Relaxed structures: P63/mcm Ti5Si3(0001) on P63mc InN(0001)A

1 cell of Ti5Si3(0001) on 4 of InN(0001)A, with [2-1-10] along [11-20]; the film is strained by −4.8% and −4.8% in the plane and +2.3% along its normal. The learned potential PET-MAD placed the film on the substrate, for up to three pairs of terminations. DFT then relaxed up to 6 Å on each side of the interface, with the rest of the substrate held and the rest of the film rigid, and the same atoms of each slab alone.

The interface (32 In, 32 N, 15 Si and 25 Ti atoms), relaxed in r2SCAN+rVV10:
104
Lattice="7.0808 0 0 -3.5404 6.1322 0 0 0 50.4" pbc="T T F"
N 3.545 2.076 7.553
N -1.799 5.09 7.557
N 1.802 5.083 7.56
In 3.544 4.084 8.136
In 1.969 0.907 8.173
In 5.117 0.903 8.171
In -0.001 4.304 8.172
N 1.759 1.03 10.329
N 5.324 1.029 10.327
N 0 4.071 10.329
N 3.54 4.085 10.357
In 0 2.042 11.026
In 3.541 2.064 11.009
In -1.789 5.098 11.008
In 1.789 5.098 11.007
N 0 2.044 13.175
N 3.54 2.044 13.175
N -1.77 5.11 13.175
N 1.77 5.11 13.175
In 1.77 1.022 13.87
In 5.311 1.022 13.87
In 0 4.088 13.87
In 3.54 4.088 13.87
N 1.77 1.022 16.037
N 5.311 1.022 16.037
N 0 4.088 16.037
N 3.54 4.088 16.037
In 0 2.044 16.731
In 3.54 2.044 16.731
In -1.77 5.11 16.731
In 1.77 5.11 16.731
N 0 2.044 18.898
N 3.54 2.044 18.898
N -1.77 5.11 18.898
N 1.77 5.11 18.898
In 1.77 1.022 19.593
In 5.311 1.022 19.593
In 0 4.088 19.593
In 3.54 4.088 19.593
N 1.77 1.022 21.76
N 5.311 1.022 21.76
N 0 4.088 21.76
N 3.54 4.088 21.76
In 0 2.044 22.454
In 3.54 2.044 22.454
In -1.77 5.11 22.454
In 1.77 5.11 22.454
N 0.002 2.045 24.614
N 3.552 2.074 24.64
N -1.804 5.103 24.64
N 1.793 5.082 24.642
In 5.315 1.01 25.249
In 1.78 1.028 25.255
In -0.013 4.092 25.257
In 3.542 4.086 25.409
N 5.342 0.987 27.396
N 1.79 1.061 27.404
N -0.047 4.088 27.41
N 3.541 4.081 27.723
In 0.002 2.046 28.094
In 3.593 1.869 28.229
In -1.651 5.237 28.242
In 1.608 5.155 28.218
Ti 3.538 4.076 29.755
N -0.011 2.032 30.248
Si 2.896 1.993 31.016
Si -1.436 4.561 31.047
Si 2.035 5.659 30.98
Ti 0.796 0.558 31.222
Ti 5.392 2.067 31.233
Ti 0.853 3.46 31.247
Ti 0.005 6.121 32.333
Ti 3.507 4.081 32.427
Si 4.277 2.028 33.728
Si 1.371 4.455 33.749
Si -2.151 5.755 33.711
Ti 6.201 0.525 33.78
Ti 1.73 2.041 33.783
Ti -0.893 3.543 33.786
Ti 3.532 4.083 35.049
Ti -0.022 6.127 35.043
Ti 0.852 0.543 36.361
Si 2.789 2.039 36.36
Ti 5.335 2.036 36.361
Ti 0.848 3.538 36.363
Si -1.418 4.467 36.363
Si 2.124 5.742 36.361
Ti 3.524 4.083 37.664
Ti -0.016 6.126 37.661
Si 4.262 2.025 38.949
Si -2.142 5.749 38.948
Ti 6.2 0.526 38.964
Ti 1.725 2.043 38.966
Ti -0.89 3.541 38.965
Si 1.374 4.473 38.95
Ti 3.525 4.083 40.277
Ti -0.017 6.127 40.385
Ti 0.82 0.556 41.381
Ti 5.365 2.059 41.377
Ti 0.855 3.505 41.381
Si 2.828 2.028 41.698
Si -1.427 4.505 41.698
Si 2.095 5.718 41.694
Ti 3.522 4.087 42.881

The slab of P63mc InN(0001)A alone (32 In and 32 N atoms), relaxed in r2SCAN+rVV10:
64
Lattice="7.0808 0 0 -3.5404 6.1322 0 0 0 35.84" pbc="T T F"
N 3.545 2.076 6.963
N -1.799 5.09 6.967
N 1.802 5.083 6.97
In 3.544 4.084 7.546
In 1.969 0.907 7.583
In 5.117 0.903 7.581
In -0.001 4.304 7.582
N 1.759 1.03 9.739
N 5.324 1.029 9.737
N 0 4.071 9.739
N 3.54 4.085 9.767
In 0 2.042 10.436
In 3.541 2.064 10.419
In -1.789 5.098 10.418
In 1.789 5.098 10.418
N 0 2.044 12.586
N 3.54 2.044 12.586
N -1.77 5.11 12.586
N 1.77 5.11 12.586
In 1.77 1.022 13.28
In 5.311 1.022 13.28
In 0 4.088 13.28
In 3.54 4.088 13.28
N 1.77 1.022 15.447
N 5.311 1.022 15.447
N 0 4.088 15.447
N 3.54 4.088 15.447
In 0 2.044 16.141
In 3.54 2.044 16.141
In -1.77 5.11 16.141
In 1.77 5.11 16.141
N 0 2.044 18.309
N 3.54 2.044 18.309
N -1.77 5.11 18.309
N 1.77 5.11 18.309
In 1.77 1.022 19.003
In 5.311 1.022 19.003
In 0 4.088 19.003
In 3.54 4.088 19.003
N 1.77 1.022 21.17
N 5.311 1.022 21.17
N 0 4.088 21.17
N 3.54 4.088 21.17
In 0 2.044 21.864
In 3.54 2.044 21.864
In -1.77 5.11 21.864
In 1.77 5.11 21.864
N 3.54 2.045 24.017
N -0.001 2.099 24.042
N -1.724 5.083 24.043
N 1.722 5.084 24.042
In 1.747 1.009 24.64
In 5.332 1.01 24.64
In 3.54 4.115 24.64
In -0.001 4.089 24.937
N 1.777 1.027 26.787
N 5.302 1.028 26.787
N 3.539 4.08 26.787
In 3.539 2.045 27.109
N -0.001 4.089 27.264
In -0.001 1.863 27.744
In -1.929 5.202 27.744
In 1.926 5.202 27.744
N 7.079 0.001 28.917

The strained slab of P63/mcm Ti5Si3(0001) alone (15 Si and 25 Ti atoms), relaxed in r2SCAN+rVV10:
40
Lattice="7.0808 0 0 -3.5404 6.1322 0 0 0 26.88" pbc="T T F"
Ti 3.533 4.08 6.887
Si 2.805 1.999 8.026
Si -1.387 4.485 8.039
Si 2.095 5.742 8.041
Ti 0.841 0.51 8.421
Ti 5.333 2.057 8.423
Ti 0.882 3.525 8.418
Ti -0.011 6.125 9.374
Ti 3.531 4.072 9.492
Ti 6.205 0.511 10.839
Ti 1.742 2.042 10.838
Si 4.275 2.015 10.838
Ti -0.894 3.546 10.841
Si 1.376 4.465 10.832
Si -2.137 5.75 10.832
Ti 3.532 4.077 12.124
Ti -0.011 6.119 12.137
Ti 0.857 0.537 13.444
Si 2.795 2.033 13.443
Ti 5.341 2.03 13.444
Ti 0.854 3.532 13.445
Si -1.413 4.461 13.446
Si 2.129 5.737 13.443
Ti 3.53 4.077 14.746
Ti -0.01 6.12 14.743
Ti 6.206 0.52 16.047
Ti 1.731 2.037 16.048
Si 4.268 2.019 16.031
Ti -0.885 3.535 16.047
Si 1.379 4.467 16.033
Si -2.136 5.743 16.031
Ti 3.531 4.077 17.36
Ti -0.011 6.121 17.467
Ti 0.826 0.551 18.463
Ti 5.37 2.053 18.46
Ti 0.861 3.499 18.464
Si 2.834 2.022 18.781
Si -1.421 4.499 18.78
Si 2.101 5.713 18.777
Ti 3.528 4.081 19.964

The interface (32 In, 32 N, 15 Si and 25 Ti atoms), relaxed in r2SCAN+rVV10:
104
Lattice="7.0808 0 0 -3.5404 6.1322 0 0 0 50.4" pbc="T T F"
In 5.3 1.017 7.149
N 5.31 1.019 9.34
N -0.001 4.084 9.549
N 1.77 1.018 9.555
N 3.542 4.084 9.555
In 0.01 2.048 10.017
In 3.529 2.047 10.021
In -1.77 5.106 9.962
In 1.77 5.094 10.019
N -0.009 2.038 12.218
N 3.55 2.038 12.22
N -1.771 5.11 12.204
N 1.77 5.12 12.219
In 1.77 1.017 12.837
In -0.004 4.089 12.837
In 3.544 4.089 12.837
In 5.311 1.021 12.869
N 1.77 1.022 15.026
N 5.311 1.022 15.026
N 0 4.088 15.026
N 3.54 4.088 15.026
In 0 2.044 15.72
In 3.54 2.044 15.72
In -1.77 5.11 15.72
In 1.77 5.11 15.72
N 0 2.044 17.887
N 3.54 2.044 17.887
N -1.77 5.11 17.887
N 1.77 5.11 17.887
In 1.77 1.022 18.582
In 5.311 1.022 18.582
In 0 4.088 18.582
In 3.54 4.088 18.582
N 1.77 1.022 20.749
N 5.311 1.022 20.749
N 0 4.088 20.749
N 3.54 4.088 20.749
In 0 2.044 21.443
In 3.54 2.044 21.443
In -1.77 5.11 21.443
In 1.77 5.11 21.443
N 0 2.044 23.611
N 3.54 2.044 23.611
N -1.77 5.11 23.611
N 1.77 5.11 23.611
In 1.77 1.022 24.305
In 5.311 1.022 24.305
In 0 4.088 24.305
In 3.54 4.088 24.305
N 5.319 1.007 26.43
N 1.789 1.003 26.526
N -0.041 4.109 26.5
N 3.541 4.114 26.517
In -0.011 2.048 27.065
In 3.583 2.048 27.094
In 1.741 5.119 27.13
In -1.784 5.105 27.294
N -0.159 1.947 29.21
N 3.803 1.994 29.256
N 1.66 5.298 29.301
N -1.849 5.133 29.546
Ti 5.394 1.004 29.878
In 1.832 1.277 29.959
In 3.244 3.943 30.121
In 0.095 3.922 30.303
Ti -1.998 5.301 31.47
Si -0.201 0.908 32.293
Ti 2.097 1.925 32.841
Si 4.187 3.382 32.931
Ti 2.157 4.835 32.87
Ti -0.359 3.406 33.092
Si -0.139 5.914 33.068
Ti 5.047 1.336 34.015
Ti -2.438 5.584 34.111
Si 2.711 1.017 35.269
Si -1.556 3.455 35.416
Ti 3.003 3.455 35.495
Ti 0.43 1.985 35.594
Ti 0.386 4.961 35.587
Si 2.653 5.881 35.589
Ti 4.754 1.432 36.764
Ti -2.24 5.532 36.768
Si -0.147 1.046 38.095
Ti 2.121 1.978 38.096
Ti -0.476 3.471 38.095
Si 4.059 3.474 38.094
Ti 2.117 4.973 38.097
Si -0.149 5.903 38.098
Ti 4.794 1.429 39.403
Ti -2.287 5.518 39.402
Si 2.658 1.044 40.712
Ti 0.386 1.966 40.674
Si -1.551 3.474 40.71
Ti 2.992 3.473 40.68
Ti 0.384 4.979 40.675
Si 2.657 5.904 40.715
Ti 4.794 1.431 42.115
Ti -2.285 5.518 42.114
Ti -0.436 3.476 43.148
Ti 2.104 2.006 43.156
Ti 2.105 4.945 43.157
Si -0.147 1.048 43.29
Si 4.061 3.475 43.293
Si -0.147 5.903 43.291

The slab of P63mc InN(0001)A alone (32 In and 32 N atoms), relaxed in r2SCAN+rVV10:
64
Lattice="7.0808 0 0 -3.5404 6.1322 0 0 0 35.84" pbc="T T F"
In 5.3 1.017 6.663
N 5.31 1.019 8.854
N 1.77 1.018 9.069
N -0.001 4.084 9.063
N 3.542 4.084 9.069
In 0.01 2.048 9.531
In 3.529 2.047 9.534
In -1.77 5.106 9.476
In 1.77 5.094 9.533
N -0.009 2.038 11.732
N 3.55 2.038 11.734
N -1.771 5.11 11.718
N 1.77 5.12 11.733
In 1.77 1.017 12.351
In 5.311 1.021 12.383
In -0.004 4.089 12.351
In 3.544 4.089 12.351
N 1.77 1.022 14.54
N 5.311 1.022 14.54
N 0 4.088 14.54
N 3.54 4.088 14.54
In 0 2.044 15.234
In 3.54 2.044 15.234
In -1.77 5.11 15.234
In 1.77 5.11 15.234
N 0 2.044 17.401
N 3.54 2.044 17.401
N -1.77 5.11 17.401
N 1.77 5.11 17.401
In 1.77 1.022 18.096
In 5.311 1.022 18.096
In 0 4.088 18.096
In 3.54 4.088 18.096
N 1.77 1.022 20.263
N 5.311 1.022 20.263
N 0 4.088 20.263
N 3.54 4.088 20.263
In 0 2.044 20.957
In 3.54 2.044 20.957
In -1.77 5.11 20.957
In 1.77 5.11 20.957
N 0 2.044 23.125
N 3.54 2.044 23.125
N -1.77 5.11 23.125
N 1.77 5.11 23.125
In 1.77 1.022 23.819
In 5.311 1.022 23.819
In 0 4.088 23.819
In 3.54 4.088 23.819
N 1.77 1.033 26.002
N 5.31 1.023 25.956
N 0.008 4.084 26.002
N 3.531 4.083 26.002
In -1.771 5.111 26.587
In -0.038 2.023 26.706
In 3.577 2.023 26.708
In 1.77 5.154 26.706
N -0.043 2.022 28.873
N 3.583 2.019 28.874
N -1.773 5.112 28.865
N 1.769 5.16 28.873
In 1.769 1.077 29.196
In 0.043 4.064 29.196
In 3.492 4.061 29.195

The strained slab of P63/mcm Ti5Si3(0001) alone (15 Si and 25 Ti atoms), relaxed in r2SCAN+rVV10:
40
Lattice="7.0808 0 0 -3.5404 6.1322 0 0 0 25.6" pbc="T T F"
Ti 4.763 1.421 6.876
Ti -2.312 5.519 6.876
Si -0.185 1.03 8.101
Si 4.043 3.471 8.096
Si -0.183 5.911 8.112
Ti 2.094 1.966 8.461
Ti -0.511 3.471 8.468
Ti 2.091 4.971 8.467
Ti 4.767 1.43 9.519
Ti -2.318 5.513 9.519
Si 2.623 1.052 10.887
Ti 0.352 1.96 10.903
Si -1.569 3.472 10.895
Ti 2.974 3.472 10.905
Ti 0.351 4.987 10.907
Si 2.622 5.893 10.895
Ti 4.763 1.428 12.183
Ti -2.313 5.518 12.183
Si -0.176 1.045 13.491
Ti 2.092 1.978 13.491
Ti -0.505 3.471 13.491
Si 4.03 3.474 13.49
Ti 2.089 4.973 13.493
Si -0.177 5.902 13.493
Ti 4.766 1.429 14.798
Ti -2.316 5.518 14.798
Si 2.629 1.043 16.108
Ti 0.357 1.965 16.07
Si -1.58 3.474 16.106
Ti 2.963 3.472 16.076
Ti 0.356 4.979 16.071
Si 2.628 5.903 16.11
Ti 4.766 1.431 17.511
Ti -2.314 5.517 17.51
Ti -0.465 3.475 18.544
Ti 2.076 2.006 18.552
Ti 2.077 4.945 18.553
Si -0.176 1.048 18.686
Si 4.032 3.474 18.689
Si -0.175 5.903 18.687

The interface (32 In, 32 N, 15 Si and 25 Ti atoms), relaxed in r2SCAN+rVV10:
104
Lattice="7.0808 0 0 -3.5404 6.1322 0 0 0 48" pbc="T T F"
N 3.545 2.076 6.856
N -1.799 5.09 6.86
N 1.802 5.083 6.863
In 3.544 4.084 7.439
In 1.969 0.907 7.476
In 5.117 0.903 7.474
In -0.001 4.304 7.475
N 1.759 1.03 9.633
N 5.324 1.029 9.63
N 0 4.071 9.632
N 3.54 4.085 9.66
In 0 2.042 10.329
In 3.541 2.064 10.313
In -1.789 5.098 10.311
In 1.789 5.098 10.311
N 0 2.044 12.479
N 3.54 2.044 12.479
N -1.77 5.11 12.479
N 1.77 5.11 12.479
In 1.77 1.022 13.173
In 5.311 1.022 13.173
In 0 4.088 13.173
In 3.54 4.088 13.173
N 1.77 1.022 15.34
N 5.311 1.022 15.34
N 0 4.088 15.34
N 3.54 4.088 15.34
In 0 2.044 16.035
In 3.54 2.044 16.035
In -1.77 5.11 16.035
In 1.77 5.11 16.035
N 0 2.044 18.202
N 3.54 2.044 18.202
N -1.77 5.11 18.202
N 1.77 5.11 18.202
In 1.77 1.022 18.896
In 5.311 1.022 18.896
In 0 4.088 18.896
In 3.54 4.088 18.896
N 1.77 1.022 21.063
N 5.311 1.022 21.063
N 0 4.088 21.063
N 3.54 4.088 21.063
In 0 2.044 21.758
In 3.54 2.044 21.758
In -1.77 5.11 21.758
In 1.77 5.11 21.758
N 3.518 2.09 23.947
N -1.754 5.136 23.94
N 1.746 5.135 23.879
N 0.006 2.031 24.017
In 1.81 1.017 24.643
In 5.254 1.002 24.599
In 0.023 4.126 24.604
In 3.512 4.161 24.574
N 3.44 4.319 26.689
N 5.186 0.984 26.768
N 0.074 4.121 26.779
N 1.846 1.024 27.04
In -0.07 2.022 27.061
In 3.58 2.315 27.438
In -1.763 4.988 27.486
In 1.737 5.155 27.902
Ti 1.814 1.089 29.226
N -0.067 1.607 29.273
Ti 5.472 2.719 29.482
Si -2.263 5.015 30.31
Ti 2.805 3.52 30.661
Ti 6.336 0.346 30.789
Si 4.002 1.307 30.9
Si 0.539 2.569 30.871
Ti 0.283 4.997 31.084
Ti 1.852 0.725 32.019
Ti -1.658 3.152 32.012
Si 3.249 2.574 33.181
Si -0.283 1.335 33.258
Ti 3.54 5.022 33.423
Ti 4.521 0.405 33.472
Ti 0.997 3.521 33.477
Si -0.938 5.015 33.538
Ti 1.835 0.979 34.678
Ti 5.353 2.931 34.676
Ti 6.233 0.39 36.01
Si 3.966 1.32 36.01
Si 0.428 2.595 36.008
Ti 2.696 3.527 36.008
Si -2.447 5.023 36.007
Ti 0.098 5.021 36.008
Ti 1.828 0.935 37.315
Ti -1.711 2.979 37.315
Ti 4.5 0.396 38.588
Si -0.309 1.321 38.627
Si 3.233 2.593 38.625
Ti 0.961 3.515 38.587
Si -0.976 5.024 38.623
Ti 3.567 5.022 38.593
Ti 1.83 0.935 40.027
Ti -1.712 2.98 40.028
Ti 6.221 0.362 41.07
Ti 2.679 3.555 41.069
Ti 0.139 5.025 41.061
Si 3.969 1.32 41.204
Si 0.428 2.597 41.203
Si -2.445 5.024 41.206
